Relaxed structures from a DFT study of the etch step Br2(g) → Br (on 1 Al and 1 N) + Br (on 1 Al) (Br2 breaking its Br-Br bond) on bare AlN(10-10)

They can include metastable forms, forms that only their symmetry keeps from distorting, and reference structures, such as a clean host or a free molecule. Many lattices were held, and may come from another functional. Learned potentials proposed many of the starting structures, and made any amorphous part.

A slab (48 Al, 2 Br and 48 N atoms), relaxed in r2SCAN+rVV10 with the first 48 atoms held:
98
Lattice="10.556 0 0 -4.6852 8.7729 0 0 0 25" pbc="T T F"
N 8.3 0.931 6.001
N 0.482 2.393 6
N 3.22 3.856 6
N 5.958 5.318 6
N -1.861 6.78 6
N 0.877 8.242 6
Al 1.306 0.851 6.201
Al 4.044 2.313 6.201
Al 6.782 3.775 6.202
Al -1.037 5.237 6.201
Al 1.701 6.699 6.201
Al 4.439 8.161 6.201
Al 6.656 0.716 6.763
N 3.024 0.928 6.84
Al -1.162 2.178 6.763
N 5.762 2.39 6.84
Al 1.576 3.64 6.763
N -2.057 3.853 6.84
Al 4.313 5.102 6.763
N 0.681 5.315 6.84
Al -3.505 6.564 6.763
N 3.419 6.777 6.84
Al -0.767 8.026 6.763
N -4.399 8.239 6.84
N 6.92 0.221 8.64
N -0.898 1.683 8.64
N 1.84 3.146 8.64
N 4.577 4.608 8.64
N -3.241 6.07 8.64
N -0.503 7.532 8.64
Al -0.009 0.019 8.68
Al 2.728 1.482 8.68
Al 5.466 2.944 8.681
Al -2.352 4.406 8.681
Al 0.386 5.868 8.68
Al 3.124 7.33 8.68
Al 5.277 0.003 9.512
N 1.644 0.218 9.535
Al 8.015 1.465 9.512
N 4.381 1.68 9.535
Al 0.197 2.927 9.512
N 7.119 3.143 9.536
Al 2.934 4.389 9.512
N -0.699 4.605 9.535
Al 5.673 5.851 9.512
N 2.039 6.067 9.535
Al -2.146 7.314 9.512
N 4.777 7.529 9.535
Al 1.368 0.733 11.343
N 8.286 0.948 11.323
Al 4.108 2.196 11.345
N 0.472 2.411 11.32
Al 6.842 3.661 11.343
N 3.213 3.876 11.323
Al -0.978 5.127 11.336
N 5.954 5.34 11.323
Al 1.761 6.585 11.342
N -1.871 6.798 11.317
Al 4.499 8.043 11.345
N 0.86 8.257 11.322
Al 6.63 0.746 12.177
N 3.007 0.96 12.21
Al 9.379 2.202 12.172
N 5.752 2.416 12.215
Al 1.563 3.665 12.172
N -2.058 3.873 12.216
Al 4.301 5.139 12.177
N 0.665 5.326 12.215
Al -3.517 6.613 12.189
N 3.402 6.798 12.214
Al -0.801 8.065 12.188
N -4.417 8.27 12.21
N 6.928 0.19 14.015
N -0.882 1.663 14.017
N 1.848 3.121 14.017
Al 8.176 4.372 14.049
N 4.599 4.584 14.015
Al 0.429 5.872 14.048
N -3.225 6.052 14.001
N -0.497 7.509 13.998
Al 2.744 1.424 14.093
Al 5.484 2.906 14.093
Al 3.144 7.294 14.093
Al -4.656 8.746 14.092
Al 5.205 0.113 14.657
Al 7.952 1.567 14.652
Al 0.154 3.009 14.667
Al 2.884 4.499 14.652
Al 5.62 5.973 14.656
N 1.662 0.183 14.849
N 4.388 1.663 14.846
N 7.137 3.117 14.85
N 2.049 6.038 14.849
Al -2.182 7.384 14.815
N 4.785 7.514 14.846
N -0.694 4.596 14.852
Br -1.338 5.84 16.698
Br -2.123 7.406 18.47

A slab (48 Al, 2 Br and 48 N atoms), relaxed in r2SCAN+rVV10 with the first 48 atoms held:
98
Lattice="10.556 0 0 -4.6852 8.7729 0 0 0 25" pbc="T T F"
N 8.3 0.931 6.001
N 0.482 2.393 6
N 3.22 3.856 6
N 5.958 5.318 6
N -1.861 6.78 6
N 0.877 8.242 6
Al 1.306 0.851 6.201
Al 4.044 2.313 6.201
Al 6.782 3.775 6.202
Al -1.037 5.237 6.201
Al 1.701 6.699 6.201
Al 4.439 8.161 6.201
Al 6.656 0.716 6.763
N 3.024 0.928 6.84
Al -1.162 2.178 6.763
N 5.762 2.39 6.84
Al 1.576 3.64 6.763
N -2.057 3.853 6.84
Al 4.313 5.102 6.763
N 0.681 5.315 6.84
Al -3.505 6.564 6.763
N 3.419 6.777 6.84
Al -0.767 8.026 6.763
N -4.399 8.239 6.84
N 6.92 0.221 8.64
N -0.898 1.683 8.64
N 1.84 3.146 8.64
N 4.577 4.608 8.64
N -3.241 6.07 8.64
N -0.503 7.532 8.64
Al -0.009 0.019 8.68
Al 2.728 1.482 8.68
Al 5.466 2.944 8.681
Al -2.352 4.406 8.681
Al 0.386 5.868 8.68
Al 3.124 7.33 8.68
Al 5.277 0.003 9.512
N 1.644 0.218 9.535
Al 8.015 1.465 9.512
N 4.381 1.68 9.535
Al 0.197 2.927 9.512
N 7.119 3.143 9.536
Al 2.934 4.389 9.512
N -0.699 4.605 9.535
Al 5.673 5.851 9.512
N 2.039 6.067 9.535
Al -2.146 7.314 9.512
N 4.777 7.529 9.535
Al 1.369 0.732 11.34
N 8.279 0.949 11.316
Al 4.113 2.201 11.337
N 0.471 2.414 11.322
Al 6.843 3.663 11.346
N 3.216 3.883 11.316
Al -0.981 5.133 11.336
N 5.96 5.339 11.328
Al 1.759 6.586 11.346
N -1.869 6.795 11.314
Al 4.492 8.041 11.337
N 0.857 8.252 11.328
Al 6.626 0.741 12.182
N 3.025 0.948 12.183
Al 9.369 2.211 12.169
N 5.755 2.418 12.22
Al 1.562 3.679 12.169
N -2.058 3.891 12.237
Al 4.308 5.14 12.182
N 0.65 5.337 12.236
Al -3.503 6.604 12.203
N 3.399 6.796 12.219
Al -0.802 8.046 12.204
N 6.139 8.249 12.182
N 6.916 0.182 14.023
Al 2.796 1.454 14.024
N 9.621 1.607 13.954
N 1.923 3.133 13.954
N 4.612 4.589 14.024
N -3.194 6.093 14.039
N -0.549 7.505 14.042
Al 5.846 8.722 14.023
Al 5.488 2.906 14.1
Al 8.165 4.381 14.071
Al 0.428 5.885 14.07
Al 3.142 7.291 14.1
Al 7.938 1.568 14.645
Al 2.891 4.51 14.646
Al 5.198 0.09 14.681
Al 0.331 2.677 14.693
Al 5.644 5.966 14.681
N 1.569 0.358 14.778
N 4.405 1.652 14.849
N -0.591 4.403 14.752
N 4.787 7.494 14.847
N 7.137 3.126 14.87
N 2.042 6.043 14.87
Al -2.254 7.513 14.941
Br -0.347 3.959 16.642
Br -1.963 6.926 17.168

A slab (48 Al, 2 Br and 48 N atoms), relaxed in r2SCAN+rVV10 with the first 48 atoms held:
98
Lattice="10.556 0 0 -4.6852 8.7729 0 0 0 25" pbc="T T F"
N 8.3 0.931 6.001
N 0.482 2.393 6
N 3.22 3.856 6
N 5.958 5.318 6
N -1.861 6.78 6
N 0.877 8.242 6
Al 1.306 0.851 6.201
Al 4.044 2.313 6.201
Al 6.782 3.775 6.202
Al -1.037 5.237 6.201
Al 1.701 6.699 6.201
Al 4.439 8.161 6.201
Al 6.656 0.716 6.763
N 3.024 0.928 6.84
Al -1.162 2.178 6.763
N 5.762 2.39 6.84
Al 1.576 3.64 6.763
N -2.057 3.853 6.84
Al 4.313 5.102 6.763
N 0.681 5.315 6.84
Al -3.505 6.564 6.763
N 3.419 6.777 6.84
Al -0.767 8.026 6.763
N -4.399 8.239 6.84
N 6.92 0.221 8.64
N -0.898 1.683 8.64
N 1.84 3.146 8.64
N 4.577 4.608 8.64
N -3.241 6.07 8.64
N -0.503 7.532 8.64
Al -0.009 0.019 8.68
Al 2.728 1.482 8.68
Al 5.466 2.944 8.681
Al -2.352 4.406 8.681
Al 0.386 5.868 8.68
Al 3.124 7.33 8.68
Al 5.277 0.003 9.512
N 1.644 0.218 9.535
Al 8.015 1.465 9.512
N 4.381 1.68 9.535
Al 0.197 2.927 9.512
N 7.119 3.143 9.536
Al 2.934 4.389 9.512
N -0.699 4.605 9.535
Al 5.673 5.851 9.512
N 2.039 6.067 9.535
Al -2.146 7.314 9.512
N 4.777 7.529 9.535
Al 1.368 0.733 11.343
N 8.287 0.947 11.324
Al 4.107 2.196 11.346
N 0.472 2.411 11.321
Al 6.842 3.661 11.342
N 3.213 3.875 11.323
Al -0.978 5.128 11.336
N 5.954 5.34 11.323
Al 1.761 6.585 11.342
N -1.871 6.798 11.317
Al 4.5 8.043 11.345
N 0.859 8.257 11.322
Al 6.631 0.747 12.177
N 3.006 0.961 12.211
Al 9.379 2.202 12.172
N 5.752 2.417 12.214
Al 1.563 3.665 12.173
N -2.058 3.873 12.216
Al 4.3 5.139 12.177
N 0.664 5.327 12.216
Al -3.517 6.613 12.189
N 3.402 6.798 12.214
Al -0.802 8.065 12.188
N -4.417 8.27 12.211
N 6.927 0.191 14.014
N -0.882 1.664 14.019
N 1.847 3.121 14.019
Al 8.174 4.373 14.049
N 4.598 4.585 14.015
Al 0.429 5.874 14.048
N -3.227 6.053 14.001
N -0.497 7.511 14
Al 2.743 1.424 14.094
Al 5.484 2.908 14.093
Al 3.142 7.294 14.091
Al -4.656 8.747 14.093
Al 5.204 0.116 14.655
Al 7.951 1.567 14.652
Al 0.152 3.012 14.667
Al 2.883 4.5 14.653
Al 5.618 5.975 14.655
N 4.388 1.665 14.843
N 7.136 3.117 14.85
Al -2.182 7.383 14.817
N 4.783 7.515 14.844
N 1.662 0.183 14.854
N -0.697 4.599 14.85
N 2.049 6.039 14.851
Br -1.343 5.827 16.701
Br -2.144 7.351 18.507

A slab (48 Al, 2 Br and 48 N atoms), relaxed in r2SCAN+rVV10 with the first 48 atoms held:
98
Lattice="10.556 0 0 -4.6852 8.7729 0 0 0 25" pbc="T T F"
N 8.3 0.931 6.001
N 0.482 2.393 6
N 3.22 3.856 6
N 5.958 5.318 6
N -1.861 6.78 6
N 0.877 8.242 6
Al 1.306 0.851 6.201
Al 4.044 2.313 6.201
Al 6.782 3.775 6.202
Al -1.037 5.237 6.201
Al 1.701 6.699 6.201
Al 4.439 8.161 6.201
Al 6.656 0.716 6.763
N 3.024 0.928 6.84
Al -1.162 2.178 6.763
N 5.762 2.39 6.84
Al 1.576 3.64 6.763
N -2.057 3.853 6.84
Al 4.313 5.102 6.763
N 0.681 5.315 6.84
Al -3.505 6.564 6.763
N 3.419 6.777 6.84
Al -0.767 8.026 6.763
N -4.399 8.239 6.84
N 6.92 0.221 8.64
N -0.898 1.683 8.64
N 1.84 3.146 8.64
N 4.577 4.608 8.64
N -3.241 6.07 8.64
N -0.503 7.532 8.64
Al -0.009 0.019 8.68
Al 2.728 1.482 8.68
Al 5.466 2.944 8.681
Al -2.352 4.406 8.681
Al 0.386 5.868 8.68
Al 3.124 7.33 8.68
Al 5.277 0.003 9.512
N 1.644 0.218 9.535
Al 8.015 1.465 9.512
N 4.381 1.68 9.535
Al 0.197 2.927 9.512
N 7.119 3.143 9.536
Al 2.934 4.389 9.512
N -0.699 4.605 9.535
Al 5.673 5.851 9.512
N 2.039 6.067 9.535
Al -2.146 7.314 9.512
N 4.777 7.529 9.535
Al 1.367 0.736 11.341
N 8.29 0.947 11.323
Al 4.107 2.197 11.343
N 0.472 2.411 11.323
Al 6.841 3.659 11.344
N 3.211 3.872 11.323
Al -0.976 5.122 11.343
N 5.947 5.337 11.322
Al 1.764 6.586 11.344
N -1.871 6.799 11.319
Al 4.499 8.043 11.343
N 0.866 8.262 11.321
Al 6.636 0.749 12.179
N 3.007 0.951 12.216
Al 9.372 2.215 12.173
N 5.747 2.413 12.216
Al 1.556 3.679 12.173
N 8.485 3.875 12.209
Al 4.296 5.137 12.179
N 0.67 5.339 12.209
Al -3.519 6.597 12.181
N 3.407 6.802 12.216
Al -0.787 8.056 12.181
N -4.409 8.265 12.216
N 6.934 0.196 14.018
N -0.883 1.661 14.017
N 1.85 3.12 14.017
N 4.59 4.582 14.018
N 7.323 6.04 14
N -0.483 7.509 14
Al 2.77 1.466 14.067
Al 5.485 2.908 14.095
Al 8.213 4.37 14.082
Al 0.41 5.841 14.082
Al 3.143 7.295 14.095
Al 5.851 8.749 14.067
Al 0.125 3.063 14.642
Al 5.216 0.111 14.663
Al 7.951 1.582 14.658
Al 2.873 4.507 14.658
Al 5.617 5.962 14.663
Al -2.162 7.345 14.725
N 1.664 0.181 14.788
N 7.128 3.124 14.849
N -0.698 4.604 14.834
N 2.049 6.049 14.849
N 4.392 1.659 14.856
N 4.789 7.508 14.856
Br -2.547 8.082 16.978
Br -1.838 6.768 18.961
